Relaxed surfaces of NdTlO3 (R-3)

Miller indices refer to the conventional cell with roughly a = 5.9 Å, c = 15.1 Å. A slab's termination, or an adsorbate's site, needn't be the most stable one. Unless it was free, the lattice is the bulk crystal's, which may come from another functional.

A (0001) slab (6 Nd, 18 O and 6 Tl atoms), relaxed in r2SCAN+rVV10:
30
Lattice="5.9264 0 0 -2.9632 5.1324 0 0 0 29.8584" pbc="T T F"
Tl 0 0 8.581
O 3.88 0.228 8.627
O 1.22 1.658 8.627
O 3.789 3.247 8.627
Nd 0 3.422 9.36
Nd 2.963 1.711 10.242
O -0.783 1.86 11.119
O 1.744 3.524 11.119
O -0.961 4.881 11.119
Tl 0 0 12.087
Tl 0 3.422 12.74
O 0.78 1.54 13.67
O -2.019 3.687 13.67
O 1.239 5.038 13.67
Nd 2.963 1.711 14.425
Nd 0 0 15.433
O 2.183 0.17 16.188
O 4.687 1.805 16.188
O 2.019 3.157 16.188
Tl 0 3.422 17.118
Tl 2.963 1.711 17.771
O 0.961 1.963 18.739
O -1.744 3.319 18.739
O 0.783 4.983 18.739
Nd 0 0 19.616
Nd 0 3.422 20.498
O 1.743 0.053 21.231
O 5.009 1.483 21.231
O 2.137 3.597 21.231
Tl 2.963 1.711 21.277

A (01-12) slab (6 Nd, 18 O and 6 Tl atoms), relaxed in r2SCAN+rVV10:
30
Lattice="5.9264 0 0 0 6.0909 0 0 0 26.5506" pbc="T T F"
O 2.013 0.833 7.922
O 0.847 3.829 7.871
Nd 2.87 4.789 8.039
Tl 0.113 1.819 8.259
O 4.734 0.161 8.831
O 4.222 3.129 9.027
Tl 2.994 1.474 9.886
Nd 5.915 4.591 9.991
O 2.23 5.194 10.228
O 0.947 2.281 10.358
O 3.779 1.063 11.915
O 4.983 4.101 12.082
Tl 2.958 4.946 12.323
Nd 5.911 1.882 12.357
O 1.255 0.166 13.254
O 1.708 3.366 13.296
Nd 2.978 1.65 14.194
Tl 0.006 4.677 14.227
O 3.906 5.522 14.469
O 5.111 2.47 14.636
O 2.017 1.252 16.193
O 0.734 4.429 16.322
Nd 2.975 5.032 16.56
Tl 5.895 2.059 16.665
O 4.668 0.403 17.523
O 4.156 3.372 17.719
Tl 2.85 1.713 18.291
Nd 0.093 4.835 18.512
O 0.951 2.699 18.629
O 2.116 5.795 18.68

A (10-17) slab (12 Nd, 36 O and 12 Tl atoms), relaxed in r2SCAN+rVV10:
60
Lattice="5.9264 0 0 -2.9632 12.9926 0 0 0 28.5373" pbc="T T F"
O -0.484 5.448 8.577
O 2.613 3.102 8.896
O 2.296 7.206 9.108
Tl 0.236 7.361 9.265
Nd 0.354 3.458 9.429
Nd 3.34 5.214 9.485
O 0.676 1.191 9.559
O -0.999 8.96 9.666
Tl 2.943 1.549 10.378
Tl 2.99 12.442 10.41
O 2.236 10.536 10.476
O 4.531 3.379 10.941
O 1.397 4.808 11.005
Nd 3.081 8.389 11.057
Nd 0.073 10.333 11.231
O -0.924 12.381 11.288
O 4.041 6.294 11.459
O 4.432 0.581 11.677
O 0.899 8.075 11.835
O 2.075 2.212 12.35
Tl 0.105 6.118 12.474
Tl 3.017 4.254 12.553
O -1.687 9.536 12.81
Nd -0.208 2.253 12.871
O 0.84 10.987 13.41
Nd 2.777 0.129 13.453
O -0.944 4.397 13.557
O 1.795 5.438 13.926
O -2.459 12.982 13.953
Tl 2.978 10.882 14.076
Tl -0.014 9.173 14.462
O 4.131 1.625 14.611
O -0.504 7.073 14.584
O 0.944 2.665 14.981
Nd 3.149 6.934 15.084
O 2.123 9.068 15.127
Nd 0.208 4.809 15.667
O -1.276 10.519 15.727
Tl 2.909 2.808 15.984
Tl -0.105 0.945 16.063
O 3.852 4.851 16.188
O 2.065 11.981 16.702
O 1.494 6.481 16.86
O 1.886 0.768 17.079
O 3.888 7.674 17.249
Nd 2.89 9.722 17.306
O 4.529 2.254 17.533
Nd -0.117 11.666 17.481
O 1.395 3.684 17.596
Tl -0.027 7.613 18.127
O 0.727 9.519 18.061
Tl 2.983 5.514 18.159
O -1.964 11.095 18.872
O -0.676 5.871 18.978
Nd 2.587 1.848 19.053
Nd -0.354 3.604 19.108
Tl 2.727 12.694 19.273
O 0.667 12.849 19.429
O 3.313 3.961 19.642
O 0.484 1.614 19.96

A (11-20) slab (8 Nd, 24 O and 8 Tl atoms), relaxed in r2SCAN+rVV10:
40
Lattice="6.0909 0 0 0.3246 8.4921 0 0 0 26.8969" pbc="T T F"
O 1.096 2.952 8.247
O 4.089 5.082 8.206
Nd 4.993 3.11 8.867
O 2.456 7.585 9.034
Tl 2.016 1.233 9.22
Nd 2.04 4.975 9.175
Tl 4.565 7.059 9.293
O 4.41 0.846 9.406
O 6.294 6.168 10.161
O 2.97 3.073 10.305
O 5.716 3.421 10.997
O 3.313 5.884 11.002
O 1.056 0.975 11.209
Nd 4.767 1.323 11.788
Nd 1.608 7.267 11.808
Tl 1.589 3.093 12.114
Tl 5.007 5.249 12.162
O 5.411 7.635 12.641
O 1.045 5.1 12.921
O 3.186 2.145 13.28
O 6.112 2.101 13.617
O 2.487 7.638 13.976
O 4.213 5.103 14.256
Tl 4.616 7.49 14.735
Tl 1.619 1.153 14.783
Nd 4.532 2.923 15.109
Nd 1.924 5.471 15.089
O 2.152 3.271 15.688
O 3.583 0.825 15.9
O 6.311 6.854 15.894
O 0.237 1.173 16.592
O 3.329 6.57 16.736
O 4.888 3.4 17.491
Tl 5.058 5.679 17.604
Tl 1.191 3.013 17.677
Nd 1.492 7.763 17.722
O 1.077 5.153 17.863
Nd 4.306 1.136 18.029
O 2.111 1.295 18.65
O 5.534 7.656 18.691
